Relaxed surfaces of Cs4Zn7Sn6Sb10 (R3c)

Miller indices refer to the conventional cell with roughly a = 16.9 Å, c = 20.7 Å. A slab's termination, or an adsorbate's site, needn't be the most stable one. Unless it was free, the lattice is the bulk crystal's, which may come from another functional.

A (11-20) slab (16 Cs, 40 Sb, 24 Sn and 28 Zn atoms), relaxed in r2SCAN:
108
Lattice="11.9098 0 0 -0.0012 16.8425 0 0 0 33.2239" pbc="T T F"
Cs 3.042 4.15 8.357
Sb 5.961 6.683 8.649
Sb 11.809 1.87 8.67
Sn 8.453 8.181 8.847
Sn 2.299 0.107 8.91
Zn 8.932 12.599 9.12
Sb 4.59 11.012 9.531
Zn 9.972 0.269 9.575
Zn 4.213 8.398 9.582
Sb 1.449 14.221 9.61
Sn 10.527 14.534 9.633
Sb 7.382 10.719 9.92
Cs 5.7 14.727 10.167
Cs 0.084 10.606 10.294
Zn 5.883 2.209 10.814
Sn 6.098 4.835 10.826
Sb 0.028 3.622 10.913
Zn 11.892 6.32 10.933
Sn 2.304 7.492 11.218
Sb 8.151 0.927 11.38
Sb 3.574 1.035 11.438
Sb 9.532 7.324 11.498
Sn 3.668 11.675 12.225
Zn 2.067 13.834 12.172
Sb 9.639 13.651 12.291
Cs 0.027 -0.001 12.42
Zn 2.134 3.064 12.439
Sn 9.53 3.242 12.426
Sb 3.667 5.241 12.376
Zn 8.12 11.435 12.402
Zn 8.029 5.386 12.5
Cs 5.986 8.377 12.47
Sb 3.593 15.689 13.341
Sb 2.266 9.417 13.417
Sb 9.652 9.49 13.409
Sn 8.194 15.814 13.535
Sb 5.996 12.052 13.931
Sn 0.121 13.182 13.862
Zn 0.02 10.594 14.514
Zn 5.921 14.758 14.47
Cs 5.871 2.054 14.594
Cs 0.005 6.332 14.605
Sb 1.431 2.626 14.98
Sb 7.355 5.751 15.013
Sb 10.44 2.484 15.062
Sn 4.419 5.899 15.073
Zn 3.778 8.441 15.361
Zn 9.785 16.774 15.408
Sn 8.238 8.42 15.692
Sn 2.279 16.79 15.677
Sb 5.827 10.008 15.996
Sb 11.819 15.188 16.016
Zn 3.008 4.215 16.603
Zn 8.963 4.215 16.621
Cs 2.954 12.61 16.646
Cs 8.909 12.61 16.578
Sb 11.782 10.008 17.228
Sb 5.864 15.188 17.208
Sn 2.283 8.42 17.532
Sn 8.234 16.79 17.546
Zn 3.83 16.774 17.816
Zn 9.733 8.441 17.863
Sb 4.485 2.484 18.162
Sb 7.386 2.626 18.244
Sb 1.4 5.751 18.211
Sn 10.374 5.899 18.151
Cs 11.825 2.054 18.63
Cs 5.96 6.332 18.619
Zn 5.975 10.594 18.71
Zn 11.875 14.758 18.754
Sb 0.041 12.052 19.293
Sn 6.076 13.182 19.362
Sn 2.239 15.814 19.689
Sb 8.221 9.417 19.807
Sb 3.697 9.49 19.814
Sb 9.548 15.689 19.883
Zn 2.074 5.386 20.724
Cs 5.982 -0.001 20.804
Zn 8.089 3.064 20.784
Sn 3.575 3.242 20.798
Sb 9.622 5.241 20.848
Cs 0.031 8.377 20.754
Zn 2.165 11.435 20.821
Sb 3.684 13.651 20.933
Sn 9.623 11.675 20.999
Zn 8.022 13.834 21.052
Sb 3.577 7.324 21.726
Sb 2.196 0.927 21.844
Sb 9.529 1.035 21.786
Sn 8.258 7.492 22.006
Sb 5.983 3.622 22.311
Zn 5.938 6.32 22.291
Zn 11.838 2.209 22.41
Sn 0.143 4.835 22.398
Cs 6.038 10.606 22.93
Cs 11.655 14.727 23.056
Sb 1.427 10.719 23.304
Zn 4.017 0.269 23.648
Zn 10.168 8.398 23.641
Sb 7.404 14.221 23.614
Sn 4.572 14.534 23.591
Sb 10.545 11.012 23.693
Zn 2.977 12.599 24.104
Sn 8.254 0.107 24.314
Sn 2.498 8.181 24.377
Sb 5.854 1.87 24.554
Sb 0.007 6.683 24.575
Cs 8.997 4.15 24.867

A (11-20) slab (16 Cs, 40 Sb, 24 Sn and 28 Zn atoms), relaxed in r2SCAN with the first 54 atoms held:
108
Lattice="11.9098 0 0 -0.0012 16.8425 0 0 0 32.6746" pbc="T T F"
Zn 8.109 3.046 12.425
Sn 3.635 3.258 12.429
Sb 9.641 5.214 12.425
Zn 2.112 5.412 12.387
Cs 11.9 8.409 12.425
Zn 2.153 11.467 12.425
Sn 9.59 11.68 12.421
Sb 3.686 13.635 12.425
Cs 5.945 16.83 12.425
Zn 8.066 13.834 12.463
Sb 9.641 1.076 13.403
Sb 3.649 7.33 13.37
Sb 2.246 0.964 13.491
Sn 8.227 7.448 13.564
Sb 6.024 3.633 14.005
Sn 0.117 4.762 13.973
Zn 5.97 6.367 14.502
Cs 5.927 10.531 14.525
Cs 0.007 14.718 14.512
Zn 0.016 2.156 14.559
Sb 1.452 11.077 14.983
Sb 7.389 14.169 14.997
Sb 10.469 10.928 15.079
Sn 4.461 14.322 15.112
Zn 3.8 0.008 15.404
Zn 9.808 8.392 15.442
Sn 2.301 8.412 15.696
Sn 8.26 16.83 15.693
Sb 5.851 1.562 16.024
Sb 11.837 6.814 16.063
Cs 8.931 4.197 16.612
Zn 3.033 12.654 16.636
Zn 8.988 12.654 16.636
Cs 2.976 4.197 16.66
Sb 11.806 1.562 17.248
Sb 5.883 6.814 17.209
Sn 8.256 8.412 17.576
Sn 2.306 16.83 17.579
Zn 3.854 8.392 17.83
Zn 9.755 0.008 17.868
Sb 4.514 10.928 18.193
Sn 10.416 14.322 18.16
Sb 7.406 11.077 18.289
Sb 1.434 14.169 18.275
Zn 5.971 2.156 18.713
Cs 11.882 10.531 18.747
Zn 0.015 6.367 18.77
Cs 5.961 14.718 18.76
Sb 0.069 3.633 19.267
Sn 6.071 4.762 19.299
Sn 2.272 7.448 19.708
Sb 8.201 0.964 19.781
Sb 3.686 1.076 19.869
Sb 9.603 7.33 19.902
Cs 8.91 12.703 8.424
Cs 2.992 12.741 8.453
Sb 5.945 15.153 8.641
Sb 11.869 10.262 8.65
Sn 2.426 8.606 8.834
Sn 8.522 16.665 8.836
Zn 2.41 3.914 9.096
Zn 9.287 3.994 9.072
Zn 4.099 16.771 9.546
Zn 9.997 8.699 9.586
Sb 4.414 2.528 9.654
Sn 10.462 6.132 9.721
Sb 7.62 2.336 9.836
Sb 1.386 6.09 9.893
Cs 5.962 6.091 10.401
Cs 11.832 1.997 10.552
Zn 5.898 10.658 10.757
Sn 6.059 13.298 10.846
Sb 0.07 12.056 10.881
Zn 11.899 14.774 10.927
Sb 8.171 9.394 11.346
Sn 2.316 15.884 11.288
Sb 3.608 9.466 11.407
Sb 9.538 15.768 11.472
Cs 0.055 0.012 20.828
Cs 6.015 8.476 20.759
Zn 8.131 11.504 20.846
Zn 2.087 13.821 20.805
Zn 2.128 3.023 20.911
Sn 9.619 3.232 20.933
Sb 3.696 5.226 20.888
Zn 8.075 5.396 20.909
Sn 3.616 11.682 20.861
Sb 9.65 13.683 20.856
Sb 3.584 15.773 21.787
Sb 2.202 9.386 21.886
Sb 9.527 9.458 21.868
Sn 8.278 15.931 22.029
Zn 5.953 14.755 22.347
Sb 6.037 12.063 22.376
Zn 11.813 10.685 22.488
Sn 0.128 13.294 22.468
Cs 5.784 2.17 23.193
Cs 11.786 6.26 23.284
Sb 1.467 2.615 23.449
Sb 7.301 5.873 23.403
Sn 4.537 6.204 23.481
Sb 10.546 2.588 23.593
Zn 4.055 8.876 23.675
Zn 10.203 16.821 23.679
Sn 2.364 16.779 24.316
Sn 8.257 8.497 24.383
Sb 5.922 10.364 24.642
Sb 11.904 15.111 24.647

A (10-10) slab (24 Cs, 60 Sb, 36 Sn and 42 Zn atoms), relaxed in r2SCAN with the first 58 atoms held:
162
Lattice="16.8434 0 0 0 20.6273 0 0 0 30.3277" pbc="T T F"
Sb 4.823 4.653 12.413
Sb 12.02 14.967 12.413
Sb 10.979 6.444 13.052
Sb 5.864 16.758 13.052
Cs 8.422 3.423 13.4
Zn 8.422 7.168 13.4
Cs 4.235 8.583 13.407
Zn 12.633 8.645 13.433
Sb 8.422 9.823 13.4
Cs 8.422 13.736 13.4
Zn 8.422 17.482 13.4
Cs 12.608 18.897 13.407
Zn 4.211 18.959 13.433
Sb 8.422 20.137 13.4
Sn 5.735 0.518 13.636
Sn 11.108 10.831 13.636
Sb 12.059 2.084 14.269
Sb 4.784 12.397 14.269
Sn 0.004 8.197 14.487
Sn 16.84 18.511 14.487
Cs 2.087 1.707 14.633
Zn 14.767 1.77 14.598
Cs 14.756 12.021 14.633
Zn 2.077 12.083 14.598
Sb 1.066 5.522 14.677
Sb 15.778 15.835 14.677
Sn 5.154 4.759 15.29
Sn 11.693 4.759 15.284
Sn 5.151 15.073 15.284
Sn 11.689 15.073 15.29
Sn 9.97 0.518 15.608
Sb 14.19 8.091 15.638
Sn 6.874 10.831 15.608
Sb 2.654 18.405 15.638
Sn 15.705 3.955 15.817
Sb 7.444 6.444 15.788
Sn 1.139 14.269 15.817
Sb 9.4 16.758 15.788
Sb 5.85 2.084 16.115
Sb 10.994 12.397 16.115
Sb 1.58 9.882 16.22
Sb 15.264 20.196 16.22
Zn 2.979 5.639 16.498
Zn 13.864 15.952 16.498
Zn 13.826 5.639 16.564
Zn 3.017 15.952 16.564
Zn 8.384 2.201 16.862
Zn 8.46 12.514 16.862
Sb 9.367 4.653 17.009
Zn 6.287 8.645 17.03
Cs 10.521 8.583 17.022
Sb 7.477 14.967 17.009
Cs 6.322 18.897 17.022
Zn 10.556 18.959 17.03
Sb 3.599 8.091 17.275
Sb 13.245 18.405 17.275
Sb 14.286 9.882 17.915
Sb 2.558 20.196 17.915
Sb 14.13 2.915 8.053
Sb 2.713 13.228 8.053
Cs 16.731 0.043 8.205
Cs 0.112 10.357 8.205
Sb 0.09 6.494 8.426
Sb 16.753 16.808 8.426
Cs 4.081 5.06 8.601
Cs 12.763 15.374 8.601
Sn 14.254 7.372 8.815
Sn 2.59 17.685 8.815
Zn 16.233 4.058 9.003
Zn 0.611 14.371 9.003
Zn 13.037 5.004 9.155
Zn 3.807 15.318 9.155
Sb 3.585 8.894 9.256
Sb 13.259 19.208 9.256
Sn 8.449 4.804 9.364
Sn 8.394 15.118 9.364
Sb 7.432 2.082 9.674
Cs 10.505 8.611 9.742
Sb 9.411 12.395 9.674
Cs 6.339 18.925 9.742
Zn 5.994 8.64 10.218
Zn 10.85 18.953 10.218
Sn 13.517 1.273 10.297
Sn 3.326 11.587 10.297
Sn 3.259 1.32 10.487
Sn 13.584 11.633 10.487
Sn 1.555 7.398 10.696
Sn 15.289 17.712 10.696
Sb 11.016 4.637 10.844
Sb 5.827 14.95 10.844
Sn 9.536 0.547 10.912
Sn 7.308 10.861 10.912
Sb 0.947 2.955 10.973
Sb 15.896 13.269 10.973
Sb 6.885 6.373 11.344
Sb 14.341 8.992 11.281
Sb 9.959 16.687 11.344
Sb 2.502 19.306 11.281
Zn 5.591 2.247 11.551
Zn 11.253 12.56 11.551
Zn 11.461 2.162 11.708
Zn 5.383 12.476 11.708
Zn 0.025 9.093 11.999
Zn 16.818 19.407 11.999
Sb 15.814 1.21 12.121
Sb 1.029 11.523 12.121
Zn 2.117 5.224 12.157
Zn 14.727 15.538 12.157
Cs 14.747 5.186 12.345
Cs 2.096 15.499 12.345
Cs 12.6 1.834 18.133
Cs 4.243 12.147 18.133
Cs 0.006 6.898 18.197
Cs 16.837 17.212 18.197
Zn 16.837 0.308 18.259
Zn 4.272 1.717 18.338
Sb 16.786 2.98 18.3
Zn 0.006 10.622 18.259
Zn 12.571 12.03 18.338
Sb 0.057 13.294 18.3
Sn 2.667 3.921 18.492
Sn 14.176 14.235 18.492
Sb 13.233 5.589 19.165
Sb 3.611 15.903 19.165
Sn 8.368 1.29 19.408
Sn 8.475 11.604 19.408
Zn 10.553 5.076 19.524
Sb 7.516 8.891 19.467
Zn 6.29 15.39 19.524
Sb 9.328 19.205 19.467
Cs 6.384 5.128 19.665
Cs 10.46 15.442 19.665
Sn 3.266 8.066 20.158
Sn 13.723 8.234 20.238
Sn 13.578 18.379 20.158
Sn 3.12 18.548 20.238
Sb 5.771 1.52 20.544
Sn 15.259 4.02 20.537
Sb 11.072 11.834 20.544
Sn 1.585 14.333 20.537
Sn 9.655 7.386 20.593
Sb 1.052 9.853 20.6
Sn 7.188 17.699 20.593
Sb 15.791 20.167 20.6
Zn 11.379 9.338 20.817
Zn 5.465 19.652 20.817
Zn 5.388 9.439 20.917
Zn 11.455 19.753 20.917
Sb 2.662 5.408 20.988
Sb 14.181 15.722 20.988
Sb 9.973 2.96 21.068
Sb 6.87 13.274 21.068
Zn 14.302 1.714 21.354
Zn 0.113 5.877 21.405
Zn 2.541 12.027 21.354
Zn 16.731 16.19 21.405
Cs 2.128 1.69 21.861
Cs 14.715 12.004 21.861
Sb 16.016 8.259 22.036
Sb 0.828 18.572 22.036
Sb 11.893 1.277 22.231
Sb 4.951 11.591 22.231

A (02-21) slab (16 Cs, 40 Sb, 24 Sn and 28 Zn atoms), relaxed in r2SCAN with the first 50 atoms held:
108
Lattice="16.8425 0 0 -8.4204 14.5865 0 0 0 30.9324" pbc="T T F"
Sn 8.434 4.859 12.428
Zn 0.03 6.267 13.117
Zn -3.045 11.483 13.11
Zn 3.01 11.471 13.055
Sb -2.506 7.016 13.202
Sn 3.66 8.926 13.198
Sb -1.075 13.299 13.196
Zn 6.265 1.245 13.571
Cs 10.547 1.211 13.605
Cs 4.225 4.875 13.565
Zn 12.61 4.908 13.618
Zn 6.266 8.505 13.618
Cs 10.547 8.525 13.575
Sn 0.009 3.768 13.962
Sb 7.458 10.943 14.033
Sb -5.213 12.735 13.995
Sn 5.164 12.69 13.969
Sn 3.66 0.989 14.108
Sb 14.188 2.662 14.055
Sb 1.093 12.158 14.745
Sb 1.609 7.565 14.795
Sb -2.654 9.433 14.793
Zn 8.414 4.823 15.066
Cs -8.408 14.579 15.3
Sb 7.458 2.449 15.731
Sn 10.943 5.194 15.687
Sb 6.86 6.855 15.744
Sn 0.01 9.715 15.866
Zn 13.797 1.758 16.548
Zn 8.414 11.107 16.493
Zn 3.009 1.703 16.555
Sb 1.092 3.525 16.64
Sn -5.899 11.816 16.636
Sb 4.789 13.731 16.634
Cs -2.109 6.052 17.013
Cs 4.225 9.709 17.043
Cs -2.109 13.352 17.003
Zn 2.055 13.4 17.009
Zn 2.055 6.074 17.056
Zn -4.232 9.77 17.056
Sn 5.164 2.97 17.401
Sb 11.629 3.01 17.433
Sn 8.435 8.632 17.407
Sn 9.395 1.198 17.546
Sb 4.789 5.83 17.493
Sb 11.096 7.519 17.471
Sb -1.075 2.445 18.231
Sb 6.861 12.424 18.183
Sb -5.746 14.273 18.233
Zn 0.031 9.751 18.504
Cs 8.385 4.866 8.194
Zn 0.121 9.731 8.556
Sn 2.75 10.249 8.555
Sb -0.855 7.233 8.74
Sb -1.72 11.698 8.772
Sn 11.105 2.385 9.284
Sb 9.382 8.342 9.514
Sb 4.894 3.899 9.576
Zn 8.793 1.407 10.019
Cs -2.075 3.715 10.092
Zn 5.21 6.417 10.204
Zn 11.36 6.782 10.2
Cs 6.223 10.856 10.159
Cs -4.107 14.529 10.18
Sn -3.077 7.788 10.433
Sn -0.082 13.406 10.433
Zn 12.044 0.267 10.491
Zn 2.435 3.967 10.519
Sb 3.179 8.038 10.468
Zn 10.557 10.424 10.579
Sb -3.582 10.606 10.644
Sb 2.608 12.374 10.596
Sn 0.983 6.175 10.654
Sb 6.859 2.731 11.33
Sb 11.071 4.473 11.375
Sb 7.417 7.321 11.379
Cs 0.018 9.732 11.911
Zn 8.421 14.576 11.883
Sn 9.41 12.157 12.225
Sb 14.243 0.393 12.271
Sb 1.628 2.043 12.276
Cs 8.4 4.882 18.705
Sb -2.481 10.032 19.132
Sb 1.586 11.742 19.131
Sn 1.064 7.436 19.164
Sn -8.41 14.579 19.573
Zn 5.29 6.593 20.05
Zn 11.201 6.687 20.049
Sb 7.29 8.397 20.044
Zn 5.934 10.711 20.044
Zn -3.768 14.418 19.998
Zn 8.547 1.565 20.092
Sb 5.942 2.181 20.092
Zn -2.209 4.071 20.082
Sn 12.004 4.142 20.11
Cs 12.551 0.013 20.491
Cs -6.266 10.861 20.46
Cs 2.097 3.724 20.566
Sn -0.072 13.526 20.595
Sn -3.209 7.704 20.714
Sb -0.9 6.193 20.895
Sb -2.553 12.271 20.949
Sb 3.081 7.799 21.136
Sn 3.506 10.571 21.07
Sb 5.64 4.51 21.736
Sb 10.138 2.765 21.781
Sb 9.357 7.492 21.766
Sn 8.364 4.894 22.583

A (12-32) slab (24 Cs, 60 Sb, 36 Sn and 42 Zn atoms), relaxed in r2SCAN with the first 58 atoms held:
162
Lattice="16.8425 0 0 -0.0009 20.6287 0 0 0 30.3542" pbc="T T F"
Sn 5.9 3.821 12.416
Sb 10.928 14.192 12.44
Sb 12.055 5.627 13.052
Sn 4.761 15.994 13.073
Cs 2.11 5.147 13.274
Zn 14.788 5.19 13.296
Sb 0.964 9.043 13.302
Zn 2.156 15.457 13.329
Cs 14.717 15.491 13.295
Sn 15.869 19.432 13.282
Zn 16.813 1.251 13.489
Zn 0.008 11.503 13.467
Zn 5.412 8.065 13.831
Zn 11.467 8.12 13.843
Zn 5.412 18.441 13.787
Zn 11.467 18.434 13.843
Sb 9.983 3.878 14.077
Sb 6.813 14.179 14.125
Sb 2.507 1.335 14.238
Sn 14.321 11.646 14.176
Sb 7.329 9.755 14.518
Sb 0.964 17.617 14.533
Sb 9.496 20.117 14.529
Sn 15.869 7.259 14.597
Sb 5.748 5.605 14.741
Sb 11.076 15.941 14.746
Sb 15.235 2.929 14.787
Sb 1.561 13.193 14.784
Sn 3.258 8.978 15.05
Sb 13.635 9.005 15.094
Sn 3.258 19.287 15.054
Sb 13.635 19.319 15.094
Sb 7.329 18.526 15.609
Cs 6.296 1.708 15.747
Zn 10.577 1.752 15.727
Sb 9.497 8.206 15.658
Cs 10.531 12.013 15.712
Zn 6.367 12.019 15.76
Sn 8.409 5.54 15.854
Sn 8.412 15.848 15.852
Sn 13.183 1.331 16.148
Sb 3.633 11.644 16.09
Sb 14.169 13.243 16.633
Sb 2.655 2.927 16.655
Sn 16.833 4 16.937
Cs 12.618 5.177 16.931
Cs 16.83 10.309 16.939
Sn 16.829 14.314 16.943
Zn 0.008 16.952 16.907
Cs 16.829 20.624 16.939
Zn 4.233 5.19 16.992
Zn 16.812 6.638 16.973
Cs 4.196 15.451 16.959
Zn 12.654 15.504 16.992
Sb 2.507 7.316 17.302
Sn 14.321 17.573 17.278
Sn 13.183 9.118 17.935
Sb 3.632 19.379 17.914
Sn 7.522 5.438 8.072
Sb 3.527 12.378 8.189
Sn 13.323 2.08 8.303
Sb 9.312 15.794 8.281
Cs 10.583 12.053 8.435
Cs 6.2 1.785 8.461
Zn 8.501 7.777 8.865
Zn 8.221 18.108 8.88
Zn 10.812 1.676 8.968
Zn 6.024 12.046 8.955
Sn 5.641 18.673 9.22
Zn 13.931 4.378 9.351
Sb 11.068 8.315 9.387
Sb 15.113 0.424 9.507
Sb 1.102 6.38 9.515
Sb 1.676 10.758 9.454
Zn 3.085 14.585 9.465
Sb 15.856 16.664 9.465
Zn 13.984 14.887 9.614
Sb 9.458 3.884 9.671
Zn 2.981 4.587 9.676
Sn 7.416 14.186 9.712
Sb 2.691 2.038 9.865
Sb 6.841 9.682 9.864
Sb 14.169 12.341 9.862
Sb 9.97 19.948 9.899
Sb 5.414 5.549 10.132
Sn 11.547 15.843 10.098
Sn 11.721 5.614 10.167
Sb 5.206 15.985 10.216
Cs 14.834 8.628 10.615
Cs 1.993 18.964 10.588
Sn 0.101 2.107 10.939
Sb 15.984 4.827 10.861
Zn 2.1 8.443 10.89
Sb 0.952 15.123 10.892
Zn 14.834 18.692 10.895
Sn 16.775 12.459 10.957
Sn 4.793 8.145 11.206
Sb 12.045 18.464 11.202
Sb 11.065 9.819 11.83
Sb 5.751 20.127 11.785
Zn 8.458 3.169 12.024
Sn 8.373 10.844 12.026
Sn 8.423 0.519 12.052
Zn 4.158 1.782 12.092
Cs 8.457 6.827 12.121
Zn 12.713 12.125 12.089
Zn 8.376 13.495 12.1
Cs 8.388 17.151 12.137
Cs 4.25 11.927 12.248
Cs 12.542 1.581 12.324
Cs 10.537 18.837 17.935
Cs 6.282 8.483 17.966
Zn 6.333 18.866 18.134
Sb 9.446 2.115 18.218
Zn 10.56 8.529 18.188
Sn 7.389 12.556 18.185
Zn 8.42 4.53 18.317
Zn 8.376 14.99 18.353
Zn 13.832 1.238 18.692
Zn 3.091 11.582 18.713
Zn 13.962 11.577 18.736
Zn 3.082 1.267 18.787
Sb 15.305 7.413 19.018
Sb 1.523 17.712 18.963
Sn 5.889 4.573 19.051
Sb 10.903 15.047 19.087
Sn 7.37 0.387 19.342
Sb 9.426 10.801 19.293
Sb 15.756 2.893 19.39
Sb 1.103 13.23 19.364
Sb 14.234 19.392 19.54
Sb 9.924 6.287 19.612
Sb 2.684 9.073 19.567
Sb 6.785 16.652 19.628
Sn 11.751 2.144 20.05
Zn 14.371 5.167 20.078
Sn 11.685 12.433 20.053
Sb 5.207 12.485 20.095
Zn 2.504 15.484 20.121
Sb 5.214 2.071 20.28
Sb 1.045 1.392 20.599
Cs 2.109 5.148 20.627
Sb 15.867 11.706 20.605
Cs 14.711 15.452 20.585
Sn 0.07 8.977 20.988
Sn 16.82 19.316 20.969
Sb 11.952 4.858 21.105
Zn 12.178 19.131 21.207
Zn 4.788 8.726 21.278
Zn 7.784 10.159 21.29
Sn 4.858 15.122 21.27
Zn 9.127 20.456 21.298
Sb 5.803 6.278 21.386
Sb 10.914 16.785 21.404
Sn 8.305 7.478 21.743
Cs 12.444 8.768 21.67
Sn 8.321 17.897 21.689
Cs 4.222 19.121 21.715
Cs 8.394 3.425 22.141
Cs 8.399 13.799 22.128
Sb 11.262 0.627 22.43
Sn 5.62 10.904 22.502
